Relaxed structures from a DFT study of an adlayer of atomic N on Si-terminated hexagonal MoSi2(10-11)

They can include metastable forms and reference structures, such as a clean host or a free molecule. Learned potentials proposed many of the starting structures, and made any amorphous part.

A slab (Mo18N8Si42), relaxed in rev-vdW-DF2 with the first 27 atoms held:
68
Lattice="10.3614 0 0 -1.1248 10.3002 0 0 0 22.5" pbc="T T F"
Si 4.466 0.665 6
Si 9.451 2.389 6.018
Si 7.545 4.098 6
Si 2.169 5.822 6.018
Si 0.262 7.532 6
Si 5.248 9.255 6.018
Si 1.502 1.751 6.596
Si 4.58 5.184 6.596
Si 7.659 8.617 6.596
Si 7.383 1.099 7.139
Mo 5.476 2.832 7.148
Si 0.1 4.532 7.139
Mo 8.555 6.265 7.148
Si 3.179 7.965 7.139
Mo 1.273 9.699 7.148
Mo 9.818 0.487 7.717
Mo 2.536 3.92 7.717
Mo 5.614 7.354 7.717
Si 3.408 1.566 8.296
Mo 8.417 3.292 8.287
Si 6.487 4.999 8.296
Mo 1.134 6.726 8.287
Si -0.796 8.433 8.296
Mo 4.213 10.159 8.287
Si 0.491 2.657 8.839
Si 3.57 6.09 8.839
Si 6.649 9.524 8.839
Si 1.397 0.364 9.322
Si 4.491 3.82 9.346
Si 7.534 7.234 9.306
Si 6.399 2.094 9.433
Si 9.437 5.577 9.403
Si 2.148 8.954 9.456
Si 8.755 1.454 10.047
Si 1.495 4.891 10.066
Si 4.527 8.338 10.068
Si 4.284 0.791 10.527
Mo 2.329 2.526 10.543
Mo 5.48 5.999 10.543
Si 0.141 7.686 10.541
Mo 8.524 9.381 10.535
Si 7.364 4.244 10.619
Mo 9.773 3.649 11.016
Mo 6.675 0.134 11.152
Mo 2.513 6.957 11.217
Mo 5.26 3.034 11.546
Mo 8.39 6.549 11.55
Mo 0.994 9.943 11.57
Si 0.293 1.304 11.734
Si 6.388 8.036 11.755
Si 3.276 4.527 11.891
Si 0.41 5.908 12.439
Si 3.434 9.562 12.584
Si 8.111 2.486 12.781
N 2.278 3.217 12.842
N 7.693 0.831 12.935
Si 3.555 1.945 12.922
N 9.91 2.485 12.984
Si 4.586 6.762 12.976
Si -0.713 8.673 13.002
Si 7.439 9.66 13.004
N 3.357 7.917 13.072
N 9.496 6.908 13.218
N 3.336 0.285 13.318
Si 5.723 4.513 13.389
N 6.993 3.467 13.54
Si 0.701 3.734 13.538
N 5.102 5.788 14.243

A slab (Mo18N10Si42), relaxed in rev-vdW-DF2 with the first 27 atoms held:
70
Lattice="10.3614 0 0 -1.1248 10.3002 0 0 0 22.5" pbc="T T F"
Si 4.466 0.665 6
Si 9.451 2.389 6.018
Si 7.545 4.098 6
Si 2.169 5.822 6.018
Si 0.262 7.532 6
Si 5.248 9.255 6.018
Si 1.502 1.751 6.596
Si 4.58 5.184 6.596
Si 7.659 8.617 6.596
Si 7.383 1.099 7.139
Mo 5.476 2.832 7.148
Si 0.1 4.532 7.139
Mo 8.555 6.265 7.148
Si 3.179 7.965 7.139
Mo 1.273 9.699 7.148
Mo 9.818 0.487 7.717
Mo 2.536 3.92 7.717
Mo 5.614 7.354 7.717
Si 3.408 1.566 8.296
Mo 8.417 3.292 8.287
Si 6.487 4.999 8.296
Mo 1.134 6.726 8.287
Si -0.796 8.433 8.296
Mo 4.213 10.159 8.287
Si 0.491 2.657 8.839
Si 3.57 6.09 8.839
Si 6.649 9.524 8.839
Si 1.372 0.42 9.357
Si 6.395 2.097 9.387
Si 4.449 3.818 9.375
Si 7.531 7.238 9.415
Si 2.132 8.993 9.358
Si 9.447 5.517 9.471
Si 4.601 8.351 10.038
Si 8.79 1.431 10.135
Si 1.485 4.902 10.171
Si 4.262 0.765 10.441
Mo 2.459 2.522 10.468
Si 7.359 4.217 10.534
Si 0.057 7.574 10.517
Mo 8.6 9.384 10.498
Mo 5.39 5.933 10.593
Mo 6.639 0.255 11.126
Mo 9.741 3.527 11.102
Mo 2.496 7.202 11.102
Mo 5.302 2.908 11.55
Mo 1.039 9.871 11.532
Mo 8.316 6.48 11.635
Si 6.586 8.245 12.132
N 3.416 3.316 12.422
Si 3.437 9.715 12.424
Si 7.828 2.597 12.487
Si 3.156 5.082 12.53
N -0.845 10.128 12.481
Si 4.478 7.385 12.653
Si -0.138 1.531 12.795
Si 0.905 6.701 12.886
Si 2.628 1.831 12.988
Si 6.538 5.154 13.036
N 4.81 5.668 13.015
Si 0.638 3.861 13.117
Si 8.849 8.625 13.129
N 6.484 3.432 13.227
Si 7.732 0.148 13.317
N 3.336 0.299 13.305
N -0.581 7.264 13.48
N 1.629 5.211 13.558
N 8.67 1.527 13.663
N 1.161 2.296 13.792
N 7.273 8.939 13.787

A slab (Mo18N10Si42), relaxed in rev-vdW-DF2 with the first 27 atoms held:
70
Lattice="10.3614 0 0 -1.1248 10.3002 0 0 0 22.5" pbc="T T F"
Si 4.466 0.665 6
Si 9.451 2.389 6.018
Si 7.545 4.098 6
Si 2.169 5.822 6.018
Si 0.262 7.532 6
Si 5.248 9.255 6.018
Si 1.502 1.751 6.596
Si 4.58 5.184 6.596
Si 7.659 8.617 6.596
Si 7.383 1.099 7.139
Mo 5.476 2.832 7.148
Si 0.1 4.532 7.139
Mo 8.555 6.265 7.148
Si 3.179 7.965 7.139
Mo 1.273 9.699 7.148
Mo 9.818 0.487 7.717
Mo 2.536 3.92 7.717
Mo 5.614 7.354 7.717
Si 3.408 1.566 8.296
Mo 8.417 3.292 8.287
Si 6.487 4.999 8.296
Mo 1.134 6.726 8.287
Si -0.796 8.433 8.296
Mo 4.213 10.159 8.287
Si 0.491 2.657 8.839
Si 3.57 6.09 8.839
Si 6.649 9.524 8.839
Si 1.387 0.409 9.394
Si 6.362 2.16 9.354
Si 4.461 3.876 9.392
Si 2.156 8.958 9.387
Si 9.442 5.519 9.454
Si 7.55 7.273 9.468
Si 8.743 1.421 10.089
Si 4.63 8.371 10.137
Si 1.45 4.892 10.186
Mo 2.44 2.549 10.435
Si 4.178 0.733 10.492
Mo 5.483 6.05 10.474
Si 0.094 7.575 10.525
Mo 8.636 9.415 10.467
Si 7.276 4.242 10.605
Mo 6.543 0.36 11.008
Mo 9.641 3.524 11.09
Mo 2.538 7.073 11.096
Mo 5.188 2.859 11.542
Mo 1.074 9.905 11.617
Mo 8.441 6.434 11.666
Si 3.474 9.37 12.334
N 3.27 3.256 12.426
N -0.903 10.166 12.44
Si 7.632 2.537 12.485
Si 2.982 4.981 12.749
Si 10.05 1.53 12.773
Si 4.336 7.095 12.795
Si 2.399 1.796 12.939
Si 0.878 6.679 12.854
Si 6.616 7.436 12.941
Si 8.808 8.636 12.99
Si 0.411 3.874 13.149
Si 6.547 10.274 13.096
N 6.242 3.238 13.334
N -0.545 7.362 13.432
N 8.491 1.401 13.592
Si 5.943 4.868 13.555
N 1.419 5.178 13.625
N 7.188 5.964 13.621
N 4.348 5.518 13.733
N 0.957 2.31 13.787
N 7.245 8.859 13.803

A slab (Mo18N10Si42), relaxed in rev-vdW-DF2 with the first 27 atoms held:
70
Lattice="10.3614 0 0 -1.1248 10.3002 0 0 0 22.5" pbc="T T F"
Si 4.466 0.665 6
Si 9.451 2.389 6.018
Si 7.545 4.098 6
Si 2.169 5.822 6.018
Si 0.262 7.532 6
Si 5.248 9.255 6.018
Si 1.502 1.751 6.596
Si 4.58 5.184 6.596
Si 7.659 8.617 6.596
Si 7.383 1.099 7.139
Mo 5.476 2.832 7.148
Si 0.1 4.532 7.139
Mo 8.555 6.265 7.148
Si 3.179 7.965 7.139
Mo 1.273 9.699 7.148
Mo 9.818 0.487 7.717
Mo 2.536 3.92 7.717
Mo 5.614 7.354 7.717
Si 3.408 1.566 8.296
Mo 8.417 3.292 8.287
Si 6.487 4.999 8.296
Mo 1.134 6.726 8.287
Si -0.796 8.433 8.296
Mo 4.213 10.159 8.287
Si 0.491 2.657 8.839
Si 3.57 6.09 8.839
Si 6.649 9.524 8.839
Si 1.374 0.433 9.377
Si 6.359 2.062 9.419
Si 4.484 3.849 9.367
Si 9.464 5.527 9.398
Si 7.56 7.262 9.384
Si 2.152 9.02 9.41
Si 4.582 8.309 10.128
Si 8.749 1.428 10.163
Si 1.492 4.928 10.172
Mo 2.443 2.586 10.426
Si 4.263 0.808 10.521
Si 7.332 4.153 10.488
Mo 5.56 5.964 10.489
Si 0.08 7.624 10.499
Mo 8.602 9.387 10.5
Mo 6.601 0.135 11.132
Mo 9.67 3.603 11.111
Mo 2.461 7.136 11.128
Mo 5.244 3.001 11.579
Mo 8.435 6.4 11.565
Mo 1.015 10.021 11.584
N 3.27 3.375 12.405
Si 3.306 9.544 12.383
N 6.615 6.509 12.485
Si 6.098 8.23 12.525
N -0.94 10.178 12.504
Si 7.766 2.923 12.661
Si 10.088 1.574 12.765
Si 2.918 5.112 12.751
Si 0.678 6.66 12.792
Si 2.432 1.886 12.913
Si 4.003 7.326 13.034
Si 5.684 5.142 13.05
Si 8.7 8.68 13.052
Si 0.437 3.892 13.176
Si 7.652 0.253 13.261
N 6.417 3.665 13.412
N -0.788 7.27 13.418
N 1.346 5.247 13.646
N 8.538 1.651 13.663
N 0.994 2.345 13.803
N 4.229 5.712 13.811
N 7.16 9.008 13.805

A slab (Mo18N12Si42), relaxed in rev-vdW-DF2 with the first 27 atoms held:
72
Lattice="10.3614 0 0 -1.1248 10.3002 0 0 0 22.5" pbc="T T F"
Si 4.466 0.665 6
Si 9.451 2.389 6.018
Si 7.545 4.098 6
Si 2.169 5.822 6.018
Si 0.262 7.532 6
Si 5.248 9.255 6.018
Si 1.502 1.751 6.596
Si 4.58 5.184 6.596
Si 7.659 8.617 6.596
Si 7.383 1.099 7.139
Mo 5.476 2.832 7.148
Si 0.1 4.532 7.139
Mo 8.555 6.265 7.148
Si 3.179 7.965 7.139
Mo 1.273 9.699 7.148
Mo 9.818 0.487 7.717
Mo 2.536 3.92 7.717
Mo 5.614 7.354 7.717
Si 3.408 1.566 8.296
Mo 8.417 3.292 8.287
Si 6.487 4.999 8.296
Mo 1.134 6.726 8.287
Si -0.796 8.433 8.296
Mo 4.213 10.159 8.287
Si 0.491 2.657 8.839
Si 3.57 6.09 8.839
Si 6.649 9.524 8.839
Si 1.357 0.421 9.348
Si 6.337 2.065 9.426
Si 4.461 3.847 9.366
Si 9.463 5.517 9.385
Si 7.549 7.246 9.44
Si 2.134 9.013 9.372
Si 4.593 8.298 10.124
Si 8.729 1.429 10.153
Si 1.478 4.962 10.22
Si 4.22 0.789 10.47
Mo 2.438 2.586 10.468
Si 7.297 4.075 10.524
Mo 5.565 5.942 10.49
Si 0.025 7.591 10.515
Mo 8.582 9.376 10.502
Mo 9.709 3.622 11.029
Mo 6.56 0.147 11.106
Mo 2.438 7.288 11.192
Mo 0.966 9.926 11.528
Mo 5.185 3.007 11.566
Mo 8.552 6.237 11.687
N -0.941 10.241 12.445
N 3.269 3.43 12.452
N 6.65 6.555 12.489
Si 6.121 8.274 12.529
Si 3.323 9.787 12.516
Si 10.143 1.642 12.665
Si 2.924 5.176 12.74
Si 7.897 3.236 12.936
Si 0.747 6.839 12.911
Si 2.466 1.952 12.993
Si 5.677 5.202 13.033
N 9.11 4.482 13.062
Si 4.035 7.432 13.068
Si 8.715 8.756 13.053
Si 7.685 0.365 13.177
Si 0.42 4.003 13.247
N 3.18 0.417 13.297
N 6.328 3.676 13.409
N -0.761 7.382 13.477
N 8.581 1.754 13.597
N 1.376 5.345 13.634
N 0.973 2.409 13.796
N 4.226 5.787 13.79
N 7.177 9.121 13.773

A slab (Mo18N12Si42), relaxed in rev-vdW-DF2 with the first 27 atoms held:
72
Lattice="10.3614 0 0 -1.1248 10.3002 0 0 0 22.5" pbc="T T F"
Si 4.466 0.665 6
Si 9.451 2.389 6.018
Si 7.545 4.098 6
Si 2.169 5.822 6.018
Si 0.262 7.532 6
Si 5.248 9.255 6.018
Si 1.502 1.751 6.596
Si 4.58 5.184 6.596
Si 7.659 8.617 6.596
Si 7.383 1.099 7.139
Mo 5.476 2.832 7.148
Si 0.1 4.532 7.139
Mo 8.555 6.265 7.148
Si 3.179 7.965 7.139
Mo 1.273 9.699 7.148
Mo 9.818 0.487 7.717
Mo 2.536 3.92 7.717
Mo 5.614 7.354 7.717
Si 3.408 1.566 8.296
Mo 8.417 3.292 8.287
Si 6.487 4.999 8.296
Mo 1.134 6.726 8.287
Si -0.796 8.433 8.296
Mo 4.213 10.159 8.287
Si 0.491 2.657 8.839
Si 3.57 6.09 8.839
Si 6.649 9.524 8.839
Si 1.388 0.412 9.377
Si 6.358 2.11 9.413
Si 4.467 3.845 9.377
Si 9.438 5.543 9.414
Si 7.546 7.278 9.377
Si 2.155 8.976 9.413
Si 8.768 1.462 10.16
Si 1.486 4.896 10.16
Si 4.565 8.329 10.16
Si 4.257 0.751 10.493
Mo 2.461 2.549 10.472
Si 7.336 4.184 10.492
Mo 5.541 5.982 10.472
Si 0.054 7.618 10.493
Mo 8.619 9.415 10.471
Mo 6.615 0.202 11.11
Mo 9.694 3.635 11.11
Mo 2.412 7.069 11.11
Mo 5.27 3.038 11.581
Mo 8.348 6.471 11.581
Mo 1.066 9.904 11.581
N 3.302 3.329 12.44
N 6.381 6.763 12.439
N -0.902 10.196 12.44
Si 10.163 1.597 12.686
Si 7.842 3.125 12.717
Si 2.88 5.03 12.686
Si 0.559 6.558 12.717
Si 5.959 8.464 12.686
Si 3.638 9.992 12.717
Si 2.535 1.847 13.009
Si 5.614 5.28 13.009
Si 8.692 8.714 13.008
Si 7.745 0.406 13.194
Si 0.463 3.838 13.194
Si 3.542 7.272 13.194
N 3.381 0.428 13.408
N 6.46 3.861 13.408
N 9.539 7.296 13.407
N 8.6 1.789 13.637
N 1.318 5.222 13.637
N 4.396 8.656 13.636
N 1.048 2.292 13.794
N 4.127 5.725 13.794
N 7.205 9.159 13.795

A slab (Mo18N12Si42), relaxed in rev-vdW-DF2 with the first 27 atoms held:
72
Lattice="10.3614 0 0 -1.1248 10.3002 0 0 0 22.5" pbc="T T F"
Si 4.466 0.665 6
Si 9.451 2.389 6.018
Si 7.545 4.098 6
Si 2.169 5.822 6.018
Si 0.262 7.532 6
Si 5.248 9.255 6.018
Si 1.502 1.751 6.596
Si 4.58 5.184 6.596
Si 7.659 8.617 6.596
Si 7.383 1.099 7.139
Mo 5.476 2.832 7.148
Si 0.1 4.532 7.139
Mo 8.555 6.265 7.148
Si 3.179 7.965 7.139
Mo 1.273 9.699 7.148
Mo 9.818 0.487 7.717
Mo 2.536 3.92 7.717
Mo 5.614 7.354 7.717
Si 3.408 1.566 8.296
Mo 8.417 3.292 8.287
Si 6.487 4.999 8.296
Mo 1.134 6.726 8.287
Si -0.796 8.433 8.296
Mo 4.213 10.159 8.287
Si 0.491 2.657 8.839
Si 3.57 6.09 8.839
Si 6.649 9.524 8.839
Si 1.384 0.409 9.425
Si 6.357 2.099 9.398
Si 4.474 3.823 9.354
Si 9.426 5.572 9.412
Si 2.162 8.986 9.395
Si 7.515 7.292 9.502
Si 1.448 4.888 10.126
Si 8.754 1.49 10.176
Si 4.565 8.322 10.162
Mo 2.451 2.549 10.443
Si 4.223 0.718 10.503
Si 7.297 4.147 10.548
Mo 5.465 5.934 10.522
Si 0.025 7.648 10.504
Mo 8.606 9.458 10.473
Mo 2.427 7.084 11.001
Mo 6.592 0.22 11.079
Mo 9.697 3.699 11.051
Mo 5.258 2.973 11.57
Mo 1.121 9.823 11.665
Mo 8.5 6.442 11.763
Si 3.429 5.105 12.095
N 3.305 3.369 12.332
N 6.396 6.785 12.533
N -0.911 10.248 12.498
Si 0.552 6.469 12.635
Si -0.165 1.713 12.69
Si 5.874 8.487 12.708
Si 3.665 10.149 12.79
Si 2.5 1.989 13.01
Si 7.852 3.344 12.996
Si 8.61 8.748 12.983
Si 7.754 0.491 13.113
N 9.08 4.543 13.096
N 1.668 7.747 13.069
Si 0.474 4.187 13.201
Si 5.608 5.376 13.166
Si 3.336 7.324 13.313
N 3.373 0.587 13.423
N 6.286 3.839 13.46
N 8.598 1.865 13.617
N 4.304 8.689 13.6
N 1.027 2.537 13.785
N 4.002 5.76 13.752
N 7.12 9.248 13.773

A slab (Mo18N12Si42), relaxed in rev-vdW-DF2 with the first 27 atoms held:
72
Lattice="10.3614 0 0 -1.1248 10.3002 0 0 0 22.5" pbc="T T F"
Si 4.466 0.665 6
Si 9.451 2.389 6.018
Si 7.545 4.098 6
Si 2.169 5.822 6.018
Si 0.262 7.532 6
Si 5.248 9.255 6.018
Si 1.502 1.751 6.596
Si 4.58 5.184 6.596
Si 7.659 8.617 6.596
Si 7.383 1.099 7.139
Mo 5.476 2.832 7.148
Si 0.1 4.532 7.139
Mo 8.555 6.265 7.148
Si 3.179 7.965 7.139
Mo 1.273 9.699 7.148
Mo 9.818 0.487 7.717
Mo 2.536 3.92 7.717
Mo 5.614 7.354 7.717
Si 3.408 1.566 8.296
Mo 8.417 3.292 8.287
Si 6.487 4.999 8.296
Mo 1.134 6.726 8.287
Si -0.796 8.433 8.296
Mo 4.213 10.159 8.287
Si 0.491 2.657 8.839
Si 3.57 6.09 8.839
Si 6.649 9.524 8.839
Si 1.42 0.402 9.327
Si 6.323 2.091 9.404
Si 4.471 3.858 9.381
Si 9.431 5.559 9.381
Si 7.532 7.276 9.439
Si 2.158 8.963 9.442
Si 1.452 4.885 10.09
Si 8.716 1.458 10.158
Si 4.551 8.328 10.192
Si 4.256 0.719 10.511
Mo 2.446 2.549 10.456
Si 7.254 4.12 10.521
Mo 5.527 5.982 10.497
Si 0.024 7.599 10.532
Mo 8.654 9.438 10.544
Mo 9.688 3.693 10.969
Mo 6.644 0.191 11.105
Mo 2.376 7.019 11.091
Mo 1.005 9.968 11.533
Mo 5.221 3.014 11.599
Mo 8.401 6.247 11.647
Si 0.399 1.545 11.871
N 3.256 3.3 12.458
N 6.385 6.746 12.528
Si 2.78 4.991 12.691
Si 6.029 8.487 12.731
Si 0.594 6.517 12.751
Si 8.793 8.626 12.9
Si 3.811 10.141 12.852
N 8.966 4.287 12.977
Si 7.981 0.491 13.132
Si 2.525 1.835 13.081
Si 5.491 5.354 13.066
Si 7.642 3.192 13.236
Si 3.493 7.332 13.155
N 3.428 0.444 13.393
Si 0.208 3.695 13.353
N 9.524 7.177 13.428
N 6.119 3.85 13.503
N 1.207 5.054 13.552
N 4.428 8.668 13.64
N 0.902 2.14 13.652
N 7.366 9.193 13.736
N 3.984 5.775 13.801
N 8.209 1.844 14.035

A slab (Mo18N14Si42), relaxed in rev-vdW-DF2 with the first 27 atoms held:
74
Lattice="10.3614 0 0 -1.1248 10.3002 0 0 0 22.5" pbc="T T F"
Si 4.466 0.665 6
Si 9.451 2.389 6.018
Si 7.545 4.098 6
Si 2.169 5.822 6.018
Si 0.262 7.532 6
Si 5.248 9.255 6.018
Si 1.502 1.751 6.596
Si 4.58 5.184 6.596
Si 7.659 8.617 6.596
Si 7.383 1.099 7.139
Mo 5.476 2.832 7.148
Si 0.1 4.532 7.139
Mo 8.555 6.265 7.148
Si 3.179 7.965 7.139
Mo 1.273 9.699 7.148
Mo 9.818 0.487 7.717
Mo 2.536 3.92 7.717
Mo 5.614 7.354 7.717
Si 3.408 1.566 8.296
Mo 8.417 3.292 8.287
Si 6.487 4.999 8.296
Mo 1.134 6.726 8.287
Si -0.796 8.433 8.296
Mo 4.213 10.159 8.287
Si 0.491 2.657 8.839
Si 3.57 6.09 8.839
Si 6.649 9.524 8.839
Si 6.361 2.117 9.372
Si 4.462 3.85 9.421
Si 9.432 5.56 9.385
Si 7.535 7.28 9.431
Si 2.149 8.981 9.407
Si 1.374 0.415 9.474
Si 8.755 1.462 10.136
Si 4.535 8.314 10.142
Si 1.446 4.911 10.162
Si 4.221 0.748 10.473
Mo 2.455 2.574 10.462
Si 7.253 4.125 10.543
Mo 5.526 5.976 10.486
Mo 8.595 9.413 10.476
Si 0.003 7.59 10.566
Mo 6.626 0.214 10.952
Mo 9.668 3.679 10.992
Mo 2.404 7.116 11.042
Mo 5.301 2.893 11.665
Mo 8.401 6.335 11.672
Mo 1.22 9.916 11.779
N 3.267 3.342 12.456
N 6.407 6.79 12.467
N -0.906 10.287 12.451
Si 10.077 1.69 12.609
Si 2.874 5.086 12.612
Si 5.992 8.511 12.588
Si 3.639 10.06 12.671
N 5.886 1.09 12.931
Si 2.373 1.91 12.99
Si 7.818 3.433 12.992
N 9.079 4.603 13
Si 5.54 5.384 13.036
Si 0.577 6.887 13.032
Si 8.627 8.873 13.037
N 1.843 8.037 13.122
Si 7.575 0.582 13.179
Si 0.36 4.04 13.186
Si 3.47 7.394 13.262
N 8.526 1.926 13.545
N 6.285 3.935 13.495
N 9.388 7.418 13.474
N 4.464 8.715 13.509
N 1.319 5.368 13.551
N 0.883 2.463 13.748
N 4.033 5.821 13.802
N 7.102 9.329 13.755

A slab (Mo18N14Si42), relaxed in rev-vdW-DF2 with the first 27 atoms held:
74
Lattice="10.3614 0 0 -1.1248 10.3002 0 0 0 22.5" pbc="T T F"
Si 4.466 0.665 6
Si 9.451 2.389 6.018
Si 7.545 4.098 6
Si 2.169 5.822 6.018
Si 0.262 7.532 6
Si 5.248 9.255 6.018
Si 1.502 1.751 6.596
Si 4.58 5.184 6.596
Si 7.659 8.617 6.596
Si 7.383 1.099 7.139
Mo 5.476 2.832 7.148
Si 0.1 4.532 7.139
Mo 8.555 6.265 7.148
Si 3.179 7.965 7.139
Mo 1.273 9.699 7.148
Mo 9.818 0.487 7.717
Mo 2.536 3.92 7.717
Mo 5.614 7.354 7.717
Si 3.408 1.566 8.296
Mo 8.417 3.292 8.287
Si 6.487 4.999 8.296
Mo 1.134 6.726 8.287
Si -0.796 8.433 8.296
Mo 4.213 10.159 8.287
Si 0.491 2.657 8.839
Si 3.57 6.09 8.839
Si 6.649 9.524 8.839
Si 1.378 0.405 9.429
Si 6.33 2.114 9.402
Si 4.456 3.85 9.365
Si 9.43 5.537 9.386
Si 7.539 7.278 9.431
Si 2.157 8.988 9.393
Si 8.755 1.455 10.14
Si 1.452 4.904 10.146
Si 4.543 8.321 10.164
Si 4.226 0.731 10.509
Mo 2.447 2.554 10.473
Si 7.272 4.122 10.525
Mo 5.534 5.975 10.48
Si -0.005 7.567 10.546
Mo 8.614 9.409 10.492
Mo 9.683 3.653 11.007
Mo 2.413 7.119 11.016
Mo 6.605 0.233 11.052
Mo 5.195 3.044 11.572
Mo 8.401 6.324 11.674
Mo 1.162 9.811 11.674
N 3.263 3.446 12.414
N 6.395 6.788 12.477
N -0.857 10.261 12.488
Si -0.169 1.679 12.626
Si 2.865 5.156 12.602
Si 5.979 8.514 12.635
Si 3.784 10.271 12.84
Si 7.826 3.369 12.931
Si 2.505 1.994 13.019
N 9.087 4.554 13.012
Si 5.531 5.374 13.032
Si 0.59 6.866 13.003
N 1.839 8.045 13.034
Si 8.685 8.822 13.032
Si 7.76 0.506 13.098
Si 0.385 4.022 13.203
Si 3.475 7.466 13.245
N 3.442 0.633 13.424
N 6.271 3.875 13.421
N 9.413 7.367 13.484
N 8.586 1.896 13.564
N 1.325 5.372 13.553
N 4.444 8.795 13.582
N 0.988 2.45 13.781
N 4.032 5.876 13.786
N 7.181 9.274 13.755

A slab (Mo18N14Si42), relaxed in rev-vdW-DF2 with the first 27 atoms held:
74
Lattice="10.3614 0 0 -1.1248 10.3002 0 0 0 22.5" pbc="T T F"
Si 4.466 0.665 6
Si 9.451 2.389 6.018
Si 7.545 4.098 6
Si 2.169 5.822 6.018
Si 0.262 7.532 6
Si 5.248 9.255 6.018
Si 1.502 1.751 6.596
Si 4.58 5.184 6.596
Si 7.659 8.617 6.596
Si 7.383 1.099 7.139
Mo 5.476 2.832 7.148
Si 0.1 4.532 7.139
Mo 8.555 6.265 7.148
Si 3.179 7.965 7.139
Mo 1.273 9.699 7.148
Mo 9.818 0.487 7.717
Mo 2.536 3.92 7.717
Mo 5.614 7.354 7.717
Si 3.408 1.566 8.296
Mo 8.417 3.292 8.287
Si 6.487 4.999 8.296
Mo 1.134 6.726 8.287
Si -0.796 8.433 8.296
Mo 4.213 10.159 8.287
Si 0.491 2.657 8.839
Si 3.57 6.09 8.839
Si 6.649 9.524 8.839
Si 1.39 0.381 9.4
Si 6.334 2.13 9.402
Si 4.447 3.86 9.389
Si 9.415 5.531 9.391
Si 7.535 7.284 9.423
Si 2.175 8.981 9.389
Si 1.427 4.891 10.142
Si 8.743 1.462 10.165
Si 4.547 8.355 10.185
Si 4.245 0.741 10.52
Mo 2.399 2.511 10.524
Si 7.249 4.15 10.546
Mo 5.523 6.008 10.484
Si -0.012 7.542 10.538
Mo 8.627 9.408 10.46
Mo 9.655 3.671 11.028
Mo 2.4 7.112 11.013
Mo 6.645 0.266 11.066
Mo 5.207 3.071 11.6
Mo 8.36 6.333 11.653
Mo 1.201 9.775 11.662
Si 0.381 1.667 12.139
N 3.278 3.484 12.443
N -0.807 10.215 12.409
N 6.366 6.861 12.49
Si 2.797 5.177 12.633
Si 5.998 8.601 12.669
Si 4.975 0.045 12.872
N 8.992 4.458 13.032
Si 5.45 5.495 13.041
Si 0.56 6.837 12.968
N 1.796 8.044 13.03
Si 8.689 8.842 13.02
Si 7.851 0.638 13.164
Si 2.598 2.062 13.151
Si 3.448 7.537 13.23
Si 7.668 3.379 13.296
Si 0.283 3.94 13.288
N 3.472 0.648 13.438
N 9.384 7.359 13.441
N 6.112 3.999 13.475
N 1.236 5.32 13.548
N 4.442 8.844 13.597
N 0.998 2.398 13.748
N 3.95 5.951 13.802
N 7.222 9.336 13.764
N 8.152 1.98 14.057

A slab (Mo18N14Si42), relaxed in rev-vdW-DF2 with the first 27 atoms held:
74
Lattice="10.3614 0 0 -1.1248 10.3002 0 0 0 22.5" pbc="T T F"
Si 4.466 0.665 6
Si 9.451 2.389 6.018
Si 7.545 4.098 6
Si 2.169 5.822 6.018
Si 0.262 7.532 6
Si 5.248 9.255 6.018
Si 1.502 1.751 6.596
Si 4.58 5.184 6.596
Si 7.659 8.617 6.596
Si 7.383 1.099 7.139
Mo 5.476 2.832 7.148
Si 0.1 4.532 7.139
Mo 8.555 6.265 7.148
Si 3.179 7.965 7.139
Mo 1.273 9.699 7.148
Mo 9.818 0.487 7.717
Mo 2.536 3.92 7.717
Mo 5.614 7.354 7.717
Si 3.408 1.566 8.296
Mo 8.417 3.292 8.287
Si 6.487 4.999 8.296
Mo 1.134 6.726 8.287
Si -0.796 8.433 8.296
Mo 4.213 10.159 8.287
Si 0.491 2.657 8.839
Si 3.57 6.09 8.839
Si 6.649 9.524 8.839
Si 6.335 2.106 9.391
Si 4.45 3.844 9.424
Si 9.451 5.527 9.377
Si 7.547 7.249 9.398
Si 2.136 9.004 9.377
Si 1.357 0.427 9.451
Si 8.722 1.452 10.14
Si 4.529 8.313 10.14
Si 1.465 4.915 10.159
Mo 5.549 5.967 10.449
Si 4.169 0.742 10.538
Mo 2.441 2.579 10.509
Si 7.269 4.099 10.541
Si -0.009 7.588 10.542
Mo 8.548 9.368 10.534
Mo 6.589 0.235 11.01
Mo 9.686 3.663 11.006
Mo 2.408 7.153 11
Mo 5.279 2.935 11.663
Mo 8.481 6.298 11.674
Mo 1.139 9.828 11.692
Si 6.542 8.541 12.085
N 6.503 6.792 12.358
N 0.241 0.008 12.505
N 3.309 3.513 12.515
Si 10.13 1.724 12.646
Si 2.927 5.269 12.662
Si 7.829 3.426 12.974
N 9.105 4.597 13.009
Si 5.578 5.492 13.02
Si 0.622 6.923 13.034
N 1.874 8.087 12.964
N 5.956 0.973 13.059
Si 2.432 2.103 13.065
Si 3.639 7.809 13.077
Si 3.464 10.229 13.066
Si 7.609 0.527 13.248
Si 0.406 4.098 13.182
Si 8.716 8.916 13.176
N 6.294 4.005 13.445
N 3.114 0.631 13.537
N 8.544 1.908 13.546
N 9.435 7.425 13.511
N 1.359 5.433 13.585
N 4.117 6.145 13.726
N 7.103 9.264 13.74
N 0.909 2.535 13.802
